Relaxed point defects in U3GeSi4 (Amm2)

Each is one defect in a periodic cell, named by the atoms that it adds and removes. Nearby atoms may have rearranged, and its site needn't be the most stable one. Unless it was free, the lattice is the bulk crystal's, which may come from another functional.

One interstitial He atom (Ge6HeSi24U18), relaxed in r2SCAN with the lattice free:
49
Lattice="8.626 0 0.0208 0.0235 5.6982 9.829 0.047 0 19.658" pbc="T T T"
Ge 2.192 0 1.754
Ge 6.456 0 1.756
U 0.02 0 4.254
U 4.332 0 4.271
Si 2.179 1.533 5.677
Si 6.491 1.533 5.689
Si 2.185 3.782 6.547
Si 6.487 3.783 6.56
U 4.338 2.044 7.724
U 0.026 2.05 7.716
Ge 2.183 0 8.21
Ge 6.499 0 8.218
Si 2.208 4.1 8.919
Si 6.482 4.114 8.932
Si 2.189 1.89 9.853
Si 6.495 1.896 9.856
U 0.035 0 10.81
U 4.35 0 10.824
U 0.027 3.613 11.015
U 4.347 3.657 10.997
Si 2.197 1.521 12.237
Si 6.508 1.535 12.238
Si 2.198 3.767 13.134
Si 6.501 3.772 13.147
U 4.355 2.045 14.277
U 0.04 2.052 14.269
Ge 2.2 0 14.745
Ge 6.512 0 14.76
Si 2.202 4.165 15.506
Si 6.515 4.165 15.518
Si 2.209 1.916 16.376
Si 6.511 1.915 16.389
U 0.053 0 17.3
U 4.362 0 17.38
U 0.05 3.648 17.545
U 4.361 3.654 17.553
Si 2.232 1.598 18.748
Si 6.506 1.584 18.761
He 0.09 0 19.647
Si 2.213 3.808 19.682
Si 6.519 3.802 19.685
U 4.37 2.041 20.826
U 0.051 2.085 20.844
Si 2.22 4.177 22.066
Si 6.531 4.163 22.067
Si 2.222 1.931 22.963
Si 6.525 1.926 22.976
U 0.064 3.646 24.098
U 4.378 3.654 24.106
